Relaxed surfaces of RbBaWYO6 (P42/mmc)

Miller indices refer to the conventional cell with roughly a = 5.9 Å, c = 8.4 Å. A slab's termination, or an adsorbate's site, needn't be the most stable one. Unless it was free, the lattice is the bulk crystal's, which may come from another functional.

A (110) slab (6 Ba, 36 O, 6 Rb, 6 W and 6 Y atoms), relaxed in r2SCAN with the first 20 atoms held:
60
Lattice="8.3752 0 0 0 8.3786 0 0 0 26.5919" pbc="T T F"
O 4.188 4.026 12.139
O 0 4.352 12.139
Y 0 2.095 12.195
O 2.26 2.095 12.195
W 4.188 2.095 12.195
O 6.115 2.095 12.195
W 0 6.284 12.195
O 1.928 6.284 12.195
Y 4.188 6.284 12.195
O 6.447 6.284 12.195
O 4.188 0.163 12.251
O 0 8.216 12.251
O 4.188 2.039 14.127
O 0 6.34 14.127
Ba 2.094 0 14.29
Ba 6.281 0 14.29
Rb 2.094 4.189 14.29
Rb 6.281 4.189 14.29
O 0 2.039 14.453
O 4.188 6.34 14.453
O 0 0.273 7.818
O 4.188 8.105 7.818
O 1.878 2.171 7.9
O 6.497 2.171 7.9
O 2.309 6.207 7.9
O 6.066 6.207 7.9
Y 4.188 2.055 7.988
O 0 4.026 7.957
O 4.188 4.352 7.957
Y 0 6.324 7.988
W 0 2.114 8.148
W 4.188 6.265 8.148
O 0 2.144 9.948
O 4.188 6.234 9.948
Rb 2.094 0 10.095
Rb 6.281 0 10.095
O 4.188 2.153 10.116
Ba 2.094 4.189 10.109
Ba 6.281 4.189 10.109
O 0 6.225 10.116
O 0 0.147 16.344
O 4.188 8.231 16.344
O 1.93 2.069 16.382
O 6.446 2.069 16.382
O 0 3.995 16.357
O 4.188 4.383 16.357
O 2.258 6.309 16.382
O 6.117 6.309 16.382
W 0 2.084 16.471
Y 4.188 2.097 16.548
Y 0 6.281 16.548
W 4.188 6.295 16.471
O 0 2.165 18.32
O 4.188 6.214 18.32
Ba 2.094 4.189 18.381
Ba 6.281 4.189 18.381
Rb 2.094 0 18.634
Rb 6.281 0 18.634
O 4.188 2.48 18.608
O 0 5.898 18.608

A (001) slab (8 Ba, 48 O, 8 Rb, 8 W and 8 Y atoms), relaxed in r2SCAN:
80
Lattice="8.3786 0 0 0 8.3786 0 0 0 32.6505" pbc="T T F"
Rb 0 0 8.031
O 2.181 1.866 8.134
O 6.197 6.513 8.134
Ba 4.189 0 8.285
O 6.202 0.002 9.946
W 2.078 2.136 9.914
W 6.3 6.242 9.914
O 2.177 8.377 9.946
O 4.076 1.973 10.016
O 0.179 2.053 10.03
O 2.079 3.98 10.048
O 6.299 4.398 10.048
O 8.199 6.325 10.03
O 4.302 6.405 10.016
Y 6.296 2.159 10.221
Y 2.083 6.22 10.221
O 2.141 1.979 11.934
O 6.237 6.4 11.934
Rb 0 0 12.107
Ba 4.189 0 12.087
Rb 4.189 4.189 12.12
Ba 0 4.189 12.15
O 6.308 2.145 12.321
O 2.071 6.234 12.321
Y 2.102 2.072 14.138
Y 6.277 6.307 14.138
O 4.37 2.06 14.248
O 8.222 2.168 14.238
O 6.349 4.049 14.235
O 2.029 4.33 14.235
O 0.156 6.211 14.238
O 4.009 6.318 14.248
O 6.24 0.195 14.253
W 6.288 2.11 14.297
W 2.091 6.268 14.297
O 2.139 8.183 14.253
O 6.305 2.135 16.186
O 2.073 6.244 16.186
Rb 0 0 16.326
Ba 4.189 0 16.339
Ba 0 4.189 16.312
Rb 4.189 4.189 16.325
O 2.116 2.054 16.464
O 6.263 6.324 16.464
O 2.16 0.141 18.416
O 4.033 2.022 18.413
O 0.181 2.129 18.403
W 2.098 2.079 18.353
O 2.051 3.994 18.397
O 6.328 4.385 18.397
O 8.198 6.25 18.403
W 6.28 6.299 18.353
O 4.345 6.357 18.413
O 6.219 8.238 18.416
Y 6.291 2.117 18.512
Y 2.088 6.261 18.512
O 2.119 2.044 20.329
O 6.26 6.334 20.329
Rb 0 0 20.53
Ba 4.189 0 20.5
Rb 4.189 4.189 20.543
Ba 0 4.189 20.563
O 6.331 2.211 20.717
O 2.048 6.168 20.717
Y 2.106 2.03 22.43
Y 6.272 6.348 22.43
O 6.268 0.209 22.602
O 4.368 2.136 22.621
O 8.266 2.216 22.635
O 0.113 6.163 22.635
O 4.01 6.243 22.621
O 2.11 8.17 22.602
W 6.267 2.053 22.736
O 2.012 4.187 22.705
O 6.366 4.191 22.705
W 2.111 6.326 22.736
Ba 0 4.189 24.365
O 6.371 2.324 24.516
O 2.008 6.055 24.516
Rb 4.189 4.189 24.619

A (210) slab (8 Ba, 48 O, 8 Rb, 8 W and 8 Y atoms), relaxed in r2SCAN with the first 30 atoms held:
80
Lattice="8.3752 0 0 0 13.2477 0 0 0 26.3952" pbc="T T F"
Ba 2.094 1.325 11.263
Ba 6.281 1.325 11.263
W 0 7.949 11.263
O 1.928 7.949 11.263
Y 4.188 7.949 11.263
O 6.447 7.949 11.263
O 4.188 3.31 11.754
O 0 9.764 11.927
O 4.188 10.073 12.03
O 0 3.208 12.063
Rb 2.094 5.299 12.588
Rb 6.281 5.299 12.588
Y 0 11.923 12.588
O 2.26 11.923 12.588
W 4.188 11.923 12.588
O 6.115 11.923 12.588
O 4.188 0.526 13.146
O 0 7.391 13.114
O 0 0.835 13.249
O 4.188 7.288 13.423
W 0 2.65 13.913
O 1.928 2.65 13.913
Y 4.188 2.65 13.913
O 6.447 2.65 13.913
Ba 2.094 9.273 13.913
Ba 6.281 9.273 13.913
O 4.188 11.259 14.403
O 0 4.465 14.577
O 4.188 4.774 14.68
O 0 11.156 14.712
O 0 12.615 7.132
O 4.188 4.82 8.238
W 0 0.157 8.681
Y 4.188 0.207 8.741
O 1.96 0.051 8.788
O 6.415 0.051 8.788
Ba 2.224 6.692 8.817
Ba 6.151 6.692 8.817
O 0 1.972 8.975
O 4.188 8.21 9.086
O 4.188 2.127 9.407
O 0 8.425 9.432
Rb 2.047 10.501 9.817
Rb 6.329 10.501 9.817
O 2.231 4.011 9.902
W 4.188 4.036 9.889
O 6.144 4.011 9.902
Y 0 3.957 10.079
O 0 12.579 10.379
O 0 6.072 10.514
O 4.188 5.783 10.65
O 4.188 12.58 10.709
O 2.266 6.652 15.229
O 6.109 6.652 15.229
Rb 2.049 13.163 15.243
Rb 6.327 13.163 15.243
Y 0 6.612 15.305
W 4.188 6.637 15.295
O 0 2.063 15.758
O 0 8.738 15.806
O 4.188 8.507 15.903
O 4.188 2.29 16.197
Ba 2.084 4.097 16.529
Ba 6.292 4.097 16.529
O 1.965 10.481 16.5
O 6.41 10.481 16.5
Y 4.188 10.662 16.506
W 0 10.485 16.657
O 4.188 5.973 17.038
O 0 5.601 17.205
O 0 12.355 17.15
O 4.188 12.711 17.516
Y 0 1.069 17.689
O 2.215 1.501 17.717
O 6.161 1.501 17.717
W 4.188 1.267 17.81
Rb 1.967 7.797 17.978
Rb 6.409 7.797 17.978
O 0 9.778 18.285
O 4.188 1.875 19.431

A (111) slab (6 Ba, 36 O, 6 Rb, 6 W and 6 Y atoms), relaxed in r2SCAN with the first 29 atoms held:
60
Lattice="8.3786 0 0 4.1893 9.3645 0 0 0 27.857" pbc="T T F"
O 8.541 0.959 11.501
W 2.095 0.934 11.551
O 4.026 0.909 11.601
Y 6.284 0.934 11.551
O 6.34 5.543 11.697
O 2.095 2.658 12.414
Rb 4.189 7.489 12.488
Ba 8.379 7.489 12.488
O 6.284 2.955 12.562
O 2.15 0.07 13.279
Y 2.095 4.679 13.424
W 6.284 4.679 13.424
O 8.216 4.704 13.375
O 4.352 4.654 13.474
O 10.417 9.289 13.57
O 6.284 6.403 14.287
Ba 4.189 1.87 14.361
Rb 8.379 1.87 14.361
O 10.473 6.7 14.435
O 6.228 3.815 15.152
O 8.541 8.449 15.248
O 4.026 8.4 15.348
Y 6.284 8.424 15.298
W 10.473 8.424 15.298
O 2.15 3.669 15.443
O 6.284 0.784 16.16
Ba 4.189 5.615 16.234
Rb 8.379 5.615 16.234
O 2.095 1.081 16.309
O 10.439 7.604 8.113
Rb 4.303 0.147 8.733
Ba 8.116 0.024 8.936
O 10.355 4.871 8.913
O 6.622 1.853 9.595
W 10.416 6.537 9.57
O 4.036 6.591 9.639
O 8.38 6.544 9.677
O 2.058 1.633 9.838
Y 6.22 6.601 9.884
Rb 4.102 3.649 10.341
Ba 8.564 3.656 10.498
O 10.42 8.282 10.668
O 6.269 8.494 10.706
O 10.319 5.707 11.469
Y 6.333 2.887 17.032
O 4.086 2.788 17.107
O 10.473 7.616 17.118
O 8.52 2.745 17.2
W 2.127 2.782 17.233
O 6.238 7.675 17.499
Ba 0.165 0.077 17.97
O 2.171 4.581 17.958
Rb 4.14 0.081 18.188
O 6.157 4.747 18.338
O 2.078 1.869 18.789
Y 10.44 6.394 18.87
O 4.25 6.768 18.851
W 6.276 6.449 18.988
O 8.169 6.631 18.983
O 6.131 6.734 20.686
